Relaxed structures from a DFT study of Cr on Ga's site at the As core of the 90° Shockley partial in GaAs (F-43m)

They can include metastable forms and reference structures, such as a clean host or a free molecule. Learned potentials proposed many of the starting structures, and made any amorphous part.

The defect in the dipole's cell (As288CrGa287, net moment 3 μB), relaxed in r2SCAN:
576
Lattice="19.6274 -19.6999 0.0151 21.968 19.6999 -0.0305 0 0 16.0337" pbc="T T T"
As 20.43 -16.824 0.012
Ga 22.722 -15.996 0.011
As 15.682 -13.528 0.013
As 22.625 -13.538 0.007
Ga 18.004 -12.707 0.013
As 10.983 -10.246 0.024
As 17.974 -10.247 0.008
Ga 20.295 -9.433 0.005
As 20.331 -6.974 0.005
As 27.206 -6.988 -0.003
Ga 22.649 -6.151 0
Ga 29.509 -6.192 0.01
Ga 8.597 -6.113 0.018
Ga 15.708 -6.138 0
As 8.503 -3.657 0.017
As 22.775 -3.691 -0.001
As 29.566 -3.732 0.016
Ga 3.806 -2.863 0.014
Ga 18.195 -2.869 0
As 18.534 -0.425 0
Ga 1.1 0.417 0.023
As 35.443 2.832 0.01
As 21.143 2.87 -0.004
Ga 16.642 3.746 -0.002
Ga 23.472 3.71 -0.002
Ga 37.756 3.714 -0.009
As 30.599 6.12 0.04
As 16.712 6.181 0
As 23.583 6.164 -0.002
Ga 19.005 6.989 -0.005
Ga 25.911 6.981 0.006
Ga 32.94 6.966 0.005
As 19.024 9.435 -0.004
As 25.948 9.441 -0.001
Ga 14.422 10.216 0.005
Ga 21.32 10.265 -0.01
Ga 28.273 10.265 0.013
As 14.392 12.663 0.033
As 21.279 12.72 -0.015
As 28.247 12.729 -0.006
Ga 23.581 13.546 -0.015
As 23.468 16.001 -0.025
As 3.442 -0.413 0.078
Ga 7.907 0.399 0.058
Ga 30.58 3.638 0.105
Ga 31.88 -3.005 0.191
Ga 13.888 0.616 0.268
As 32.431 -0.617 0.743
Ga 11.643 0.608 1.301
As 34.724 -0.611 1.751
Ga 12.182 -6.047 1.944
As 12.244 -3.566 1.852
Ga 24.313 0.429 1.945
As 10.97 2.93 1.892
Ga 8.704 7.009 1.942
As 16.979 -16.815 2.015
Ga 19.285 -15.984 2.017
As 19.171 -13.532 2.013
As 26.046 -13.507 1.987
Ga 14.473 -12.741 2.019
Ga 21.478 -12.715 2.01
As 14.469 -10.259 2.011
As 21.442 -10.26 2.007
As 28.307 -10.259 1.985
Ga 30.615 -9.508 1.994
Ga 9.819 -9.383 2.033
Ga 16.805 -9.431 2.015
Ga 23.744 -9.433 2.005
As 30.605 -7.08 1.998
As 16.845 -6.963 2.019
As 23.773 -6.981 2.004
As 9.831 -6.893 2.018
Ga 19.183 -6.152 2.011
Ga 26.077 -6.174 1.999
As 5.022 -3.667 2.026
As 19.313 -3.692 2.016
As 26.169 -3.716 2.001
Ga 35.1 -3.034 2.001
Ga 21.651 -2.858 2.001
Ga 28.47 -2.927 2.016
Ga 14.688 -2.809 1.979
As 28.786 -0.469 1.962
As 21.965 -0.409 1.99
Ga 17.502 0.407 2.031
Ga 39.26 0.431 1.973
As 4.237 2.872 1.999
As 17.719 2.863 2
As 24.635 2.876 1.993
Ga 34.152 3.578 2.016
Ga 20.02 3.696 2.003
Ga 27.005 3.682 2.01
Ga 6.492 3.753 1.959
Ga 13.212 3.818 1.965
As 27.086 6.149 2.008
As 34.102 6.079 2
As 13.27 6.238 1.995
As 20.13 6.152 1.999
Ga 15.572 6.986 1.998
Ga 22.436 6.988 2.002
As 15.577 9.425 2.005
As 22.473 9.446 1.997
As 29.463 9.439 2.019
Ga 17.868 10.241 1.997
Ga 24.787 10.275 2.001
As 17.827 12.689 1.992
As 24.761 12.735 1.993
Ga 20.112 13.525 1.987
Ga 27.079 13.572 2.001
As 19.989 15.979 1.97
Ga 22.273 16.818 1.974
As 21.947 19.274 1.986
Ga 32.889 -6.3 2.092
Ga 7.344 -2.79 2.063
As 15.211 -0.4 2.059
Ga 4.644 0.424 2.065
Ga 29.434 6.954 2.051
As 32.849 -3.868 2.223
As 7.028 -0.337 2.202
As 31.705 2.778 2.151
Ga 31.031 0.402 2.47
As 11.754 -0.36 3.631
Ga 11.193 -2.749 3.912
As 38.066 -0.43 3.92
Ga 27.644 0.407 3.917
Ga 35.683 0.415 3.893
Ga 9.858 3.799 3.922
As 9.846 6.23 3.938
As 20.437 -16.824 4.019
Ga 22.73 -15.995 4.021
As 15.676 -13.542 4.018
As 22.619 -13.545 4.014
Ga 18 -12.718 4.016
Ga 24.91 -12.723 4.006
As 10.983 -10.259 4.03
As 17.974 -10.259 4.014
As 24.867 -10.276 4.006
Ga 27.162 -9.48 3.995
Ga 13.307 -9.385 4.007
Ga 20.293 -9.441 4.011
As 20.332 -6.983 4.01
As 27.16 -7.046 4.003
As 13.327 -6.896 3.984
Ga 29.469 -6.335 4.005
Ga 22.645 -6.154 4.007
Ga 15.686 -6.108 4.021
Ga 8.674 -5.997 4.029
As 29.459 -3.919 4.003
As 36.235 -3.771 4.02
As 22.765 -3.698 4.005
As 15.784 -3.642 4.03
As 8.699 -3.49 4.031
Ga 3.779 -2.876 4.016
Ga 25.078 -2.873 4.002
Ga 18.169 -2.85 4.019
As 3.437 -0.421 4.017
As 25.345 -0.42 3.98
Ga 1.119 0.421 3.995
Ga 14.053 0.394 4.045
Ga 20.87 0.42 4.028
As 28.147 2.832 4.034
As 14.285 2.868 3.953
As 21.155 2.872 4.005
As 35.412 2.858 4.005
As 7.573 2.997 3.988
Ga 16.58 3.678 3.995
Ga 23.485 3.706 4
Ga 37.751 3.7 3.982
As 16.683 6.132 3.997
As 23.596 6.167 4.002
Ga 32.941 6.947 4.015
Ga 12.136 7.014 3.998
Ga 18.981 6.959 3.999
Ga 25.924 6.995 4.008
As 12.128 9.441 4.002
As 19.012 9.411 3.995
As 25.969 9.464 4.003
Ga 14.438 10.188 4.022
Ga 21.307 10.251 3.999
Ga 28.301 10.306 4.015
As 21.271 12.707 3.99
As 28.307 12.79 4.001
Ga 16.688 13.478 4.007
Ga 23.571 13.535 3.992
As 23.448 15.988 3.981
Ga 18.847 16.818 3.975
As 18.523 -0.407 4.077
Ga 30.567 3.613 4.148
As 30.596 6.1 4.082
As 14.423 12.618 4.052
Ga 31.667 -3.044 4.232
Ga 8.067 0.607 4.288
As 31.15 -0.641 4.785
Ga 10.306 0.597 5.326
As 28.848 -0.623 5.776
As 34.765 -0.487 5.942
Ga 39.243 0.419 5.933
As 10.939 2.92 5.903
As 16.957 -16.825 6.02
Ga 19.27 -15.997 6.022
As 19.161 -13.541 6.023
As 26.044 -13.506 6.024
Ga 14.508 -12.702 6.022
Ga 21.47 -12.724 6.02
As 21.433 -10.268 6.018
As 28.309 -10.263 5.998
As 14.487 -10.234 6.008
Ga 30.611 -9.489 6.024
Ga 9.819 -9.39 6.033
Ga 16.82 -9.423 6.016
Ga 23.735 -9.445 6.009
As 30.604 -7.059 6.03
As 16.859 -6.964 6.011
As 23.759 -6.995 6.012
As 9.829 -6.899 6.03
Ga 19.194 -6.152 6.014
Ga 26.063 -6.205 6.01
Ga 12.177 -6.05 6.008
As 26.132 -3.758 6.015
As 4.995 -3.697 6.013
As 19.326 -3.697 6.012
As 12.23 -3.563 6.005
Ga 28.431 -3.029 5.993
Ga 35.078 -2.952 6.009
Ga 21.663 -2.863 6.015
Ga 7.303 -2.81 6.013
As 21.99 -0.416 6.021
Ga 24.308 0.439 6.005
As 4.232 2.876 6.013
As 17.695 2.864 6.008
As 24.621 2.885 6.013
Ga 13.23 3.708 5.967
Ga 20.011 3.687 6.004
Ga 26.975 3.704 6.01
Ga 34.232 3.686 6.05
Ga 6.498 3.754 6.018
As 20.122 6.147 6.005
As 13.256 6.157 5.985
As 27.077 6.164 6.019
As 34.154 6.151 6.018
Ga 15.558 6.941 6.003
Ga 8.709 6.998 5.96
Ga 22.432 6.978 6.004
As 15.583 9.378 6.012
As 22.467 9.437 6.003
As 29.458 9.451 6.027
Ga 17.871 10.213 6.001
Ga 24.781 10.262 6.005
As 17.846 12.659 5.993
As 24.749 12.72 5.997
Ga 20.119 13.527 5.993
Ga 27.065 13.55 5.997
As 20.004 15.985 5.982
Ga 22.285 16.826 5.987
As 21.969 19.286 5.967
Ga 32.901 -6.303 6.067
Ga 14.643 -2.781 6.056
As 6.746 -0.401 6.094
Ga 4.465 0.413 6.055
Ga 17.322 0.419 6.071
Ga 29.422 6.973 6.059
As 32.87 -3.869 6.152
As 14.93 -0.331 6.196
As 31.906 2.816 6.169
Ga 32.536 0.429 6.492
As 10.196 -0.388 7.636
Ga 10.814 -2.774 7.912
As 25.512 -0.417 7.947
Ga 27.904 0.425 7.912
Ga 35.919 0.379 7.898
Ga 9.871 3.767 7.923
As 20.43 -16.825 8.028
Ga 22.722 -15.997 8.027
As 15.68 -13.533 8.03
As 22.624 -13.539 8.024
Ga 18.003 -12.71 8.03
Ga 24.907 -12.68 8.015
As 10.982 -10.25 8.041
As 17.973 -10.249 8.026
As 24.88 -10.237 8.014
Ga 13.316 -9.414 8.016
Ga 20.294 -9.433 8.023
Ga 27.185 -9.439 8.002
As 20.332 -6.974 8.024
As 27.206 -6.992 8.013
As 13.357 -6.941 7.991
Ga 22.65 -6.151 8.021
Ga 29.511 -6.205 8.031
Ga 8.595 -6.113 8.034
Ga 15.707 -6.139 8.017
As 36.234 -3.808 7.987
As 8.502 -3.657 8.033
As 15.835 -3.683 8.012
As 22.78 -3.691 8.024
As 29.573 -3.747 8.033
Ga 3.807 -2.864 8.031
Ga 18.195 -2.868 8.018
Ga 25.103 -2.86 8.02
As 18.533 -0.423 8.016
As 38.219 -0.44 7.97
Ga 1.1 0.416 8.04
Ga 20.852 0.423 8.001
As 35.443 2.819 8.032
As 7.628 2.877 7.998
As 21.141 2.872 8.013
As 28.185 2.862 7.992
As 14.359 2.998 8.005
Ga 16.641 3.747 8.014
Ga 23.471 3.71 8.013
Ga 37.754 3.709 8.01
As 9.84 6.2 7.959
As 16.711 6.181 8.016
As 23.581 6.165 8.015
Ga 12.137 6.973 7.987
Ga 19.003 6.989 8.011
Ga 25.91 6.981 8.022
Ga 32.939 6.96 8.022
As 12.134 9.402 7.997
As 19.023 9.435 8.013
As 25.946 9.442 8.016
Ga 14.44 10.165 8.014
Ga 21.319 10.265 8.007
Ga 28.272 10.265 8.029
As 14.43 12.592 8.028
As 21.279 12.72 8.002
As 28.246 12.729 8.011
Ga 16.697 13.45 7.99
Ga 23.581 13.546 8.003
As 23.469 16.001 7.993
Ga 18.85 16.795 7.991
As 3.442 -0.414 8.095
Ga 7.905 0.397 8.074
Ga 30.588 3.61 8.122
As 30.604 6.1 8.059
Ga 31.896 -3.055 8.232
Ga 13.887 0.616 8.285
As 32.416 -0.656 8.784
Ga 11.643 0.607 9.318
As 34.716 -0.647 9.772
As 12.242 -3.566 9.868
As 10.969 2.928 9.91
As 16.982 -16.816 10.032
Ga 19.287 -15.984 10.034
As 19.173 -13.532 10.03
As 26.045 -13.507 10.004
Ga 14.473 -12.743 10.036
Ga 21.48 -12.713 10.027
As 14.468 -10.261 10.028
As 21.446 -10.258 10.024
As 28.306 -10.263 10.001
Ga 30.612 -9.517 10.012
Ga 9.818 -9.384 10.048
Ga 16.805 -9.432 10.032
Ga 23.748 -9.431 10.023
As 30.614 -7.091 10.013
As 16.844 -6.964 10.036
As 23.78 -6.978 10.023
As 9.83 -6.893 10.034
Ga 19.182 -6.152 10.028
Ga 26.086 -6.171 10.017
Ga 12.181 -6.047 9.96
As 5.022 -3.667 10.043
As 19.311 -3.691 10.033
As 26.193 -3.716 10.028
Ga 35.094 -3.079 10.007
Ga 21.649 -2.857 10.02
Ga 28.503 -2.924 10.043
Ga 14.687 -2.808 9.995
As 28.786 -0.466 9.985
As 21.969 -0.408 10.001
Ga 17.5 0.41 10.047
Ga 24.32 0.429 9.951
Ga 39.264 0.43 9.993
As 4.236 2.872 10.016
As 17.717 2.867 10.019
As 24.636 2.876 10.007
Ga 34.155 3.572 10.036
Ga 20.019 3.698 10.02
Ga 27.008 3.677 10.022
Ga 6.491 3.752 9.977
Ga 13.211 3.816 9.983
As 27.088 6.145 10.021
As 34.101 6.074 10.017
As 13.27 6.235 10.014
As 20.128 6.153 10.017
Ga 8.703 7.005 9.96
Ga 15.575 6.977 10.022
Ga 22.434 6.989 10.019
As 15.582 9.411 10.032
As 22.471 9.447 10.015
As 29.463 9.436 10.033
Ga 17.87 10.236 10.018
Ga 24.785 10.275 10.018
As 17.831 12.684 10.015
As 24.759 12.735 10.011
Ga 20.114 13.522 10.007
Ga 27.078 13.573 10.018
As 20.001 15.976 9.997
Ga 22.28 16.818 9.997
As 21.951 19.274 10.005
Ga 32.925 -6.387 10.062
Ga 7.344 -2.79 10.08
As 15.211 -0.399 10.076
Ga 4.645 0.423 10.082
Ga 29.436 6.949 10.063
As 32.865 -3.993 10.229
As 7.028 -0.338 10.219
As 31.713 2.749 10.178
Ga 31.027 0.37 10.555
As 11.755 -0.361 11.649
Ga 11.193 -2.749 11.929
As 38.065 -0.431 11.936
Ga 27.623 0.42 11.928
Ga 35.681 0.409 11.904
Ga 9.858 3.798 11.939
As 20.441 -16.82 12.036
Ga 22.735 -15.99 12.038
As 15.678 -13.541 12.035
As 22.625 -13.537 12.031
Ga 18.002 -12.717 12.032
Ga 24.918 -12.712 12.023
As 10.983 -10.256 12.045
As 17.975 -10.258 12.03
As 24.882 -10.261 12.023
Ga 27.181 -9.456 12.01
Ga 13.308 -9.383 12.023
Ga 20.295 -9.44 12.027
As 20.333 -6.983 12.026
As 27.196 -7.013 12.017
As 13.327 -6.895 12
Ga 29.511 -6.272 12.012
Ga 22.647 -6.153 12.023
Ga 15.685 -6.107 12.037
Ga 8.674 -5.997 12.045
As 29.601 -3.841 12.025
As 36.229 -3.774 12.041
As 22.768 -3.698 12.021
As 15.782 -3.642 12.046
As 8.699 -3.49 12.048
Ga 3.781 -2.876 12.036
Ga 25.084 -2.877 12.022
Ga 18.165 -2.849 12.034
As 3.439 -0.421 12.035
As 25.333 -0.421 11.993
Ga 1.123 0.424 12.013
Ga 20.871 0.421 12.04
As 14.285 2.868 11.971
As 21.155 2.872 12.02
As 35.416 2.857 12.02
As 7.573 2.997 12.005
Ga 16.58 3.68 12.017
Ga 23.485 3.705 12.015
Ga 37.754 3.7 11.998
As 16.682 6.134 12.025
As 9.846 6.23 11.956
As 23.596 6.167 12.017
Ga 12.136 7.012 12.016
Ga 18.98 6.959 12.02
Ga 25.925 6.993 12.021
Ga 32.942 6.952 12.029
As 12.129 9.439 12.02
As 19.011 9.411 12.018
As 25.969 9.462 12.018
Ga 14.44 10.183 12.048
Ga 21.307 10.251 12.019
Ga 28.301 10.306 12.028
As 21.27 12.706 12.012
As 28.306 12.789 12.016
Ga 16.685 13.475 12.027
Ga 23.571 13.534 12.011
As 23.451 15.988 12.003
Ga 18.842 16.818 11.992
Cr 31.804 -2.844 12.113
As 18.524 -0.406 12.091
Ga 14.053 0.394 12.063
As 28.149 2.837 12.051
As 30.598 6.103 12.094
As 14.423 12.61 12.074
Ga 30.573 3.617 12.162
Ga 8.068 0.608 12.305
As 31.053 -0.631 12.939
Ga 10.307 0.598 13.343
As 28.76 -0.593 13.835
As 34.741 -0.469 13.949
Ga 39.245 0.421 13.946
As 10.94 2.921 13.921
As 16.959 -16.822 14.036
Ga 19.272 -15.995 14.039
As 19.163 -13.539 14.04
As 26.045 -13.502 14.041
Ga 14.514 -12.693 14.038
Ga 21.472 -12.722 14.037
As 21.436 -10.266 14.034
As 28.311 -10.257 14.015
As 14.49 -10.227 14.024
Ga 30.61 -9.481 14.037
Ga 9.819 -9.388 14.049
Ga 16.822 -9.419 14.032
Ga 23.738 -9.443 14.025
As 16.86 -6.961 14.026
As 23.764 -6.994 14.027
As 30.602 -7.048 14.043
As 9.83 -6.898 14.046
Ga 19.194 -6.151 14.029
Ga 26.069 -6.204 14.023
Ga 12.178 -6.049 14.025
As 26.15 -3.762 14.025
As 4.997 -3.697 14.032
As 19.323 -3.696 14.025
As 12.23 -3.563 14.022
Ga 28.451 -3.017 13.996
Ga 21.658 -2.864 14.026
Ga 35.04 -2.938 14.009
Ga 7.305 -2.809 14.031
As 21.985 -0.416 14.036
Ga 24.3 0.442 14.021
As 4.234 2.878 14.031
As 17.696 2.862 14.026
As 24.619 2.886 14.029
Ga 13.231 3.709 13.985
Ga 20.013 3.686 14.021
Ga 26.974 3.706 14.027
Ga 6.499 3.756 14.035
As 20.124 6.146 14.023
As 13.256 6.159 14.004
As 27.077 6.166 14.034
As 34.16 6.168 14.032
Ga 8.71 7.002 13.976
Ga 15.554 6.952 14.03
Ga 22.434 6.977 14.021
As 15.576 9.394 14.048
As 22.469 9.435 14.021
As 29.458 9.455 14.041
Ga 17.868 10.218 14.023
Ga 24.783 10.26 14.021
As 17.838 12.664 14.018
As 24.75 12.719 14.014
Ga 20.114 13.529 14.013
Ga 27.066 13.549 14.014
As 19.998 15.987 14
Ga 22.282 16.828 14.004
As 21.97 19.288 13.982
Ga 32.885 -6.262 14.066
As 32.793 -3.815 14.111
Ga 14.643 -2.78 14.073
As 6.747 -0.4 14.112
Ga 4.467 0.415 14.073
Ga 17.325 0.418 14.088
Ga 34.243 3.709 14.062
Ga 29.42 6.979 14.07
As 14.932 -0.331 14.213
As 31.913 2.866 14.19
Ga 32.523 0.49 14.517
As 10.197 -0.387 15.653
Ga 10.816 -2.773 15.93
Ga 27.86 0.44 15.95
Ga 35.918 0.395 15.897
Ga 9.873 3.771 15.94
Ga 24.907 -12.679 16.033
As 24.881 -10.235 16.032
Ga 13.317 -9.411 16.033
Ga 27.186 -9.436 16.02
As 13.358 -6.939 16.008
As 36.2 -3.791 16
As 15.835 -3.683 16.028
Ga 25.097 -2.864 16.024
As 25.486 -0.416 15.972
As 38.214 -0.433 15.981
Ga 20.852 0.422 16.019
As 7.629 2.88 16.015
As 28.178 2.873 16.016
As 14.36 2.998 16.022
As 9.841 6.206 15.975
Ga 12.139 6.98 16.004
As 12.131 9.413 16.012
Ga 16.68 13.467 16.009
Ga 18.828 16.802 15.998
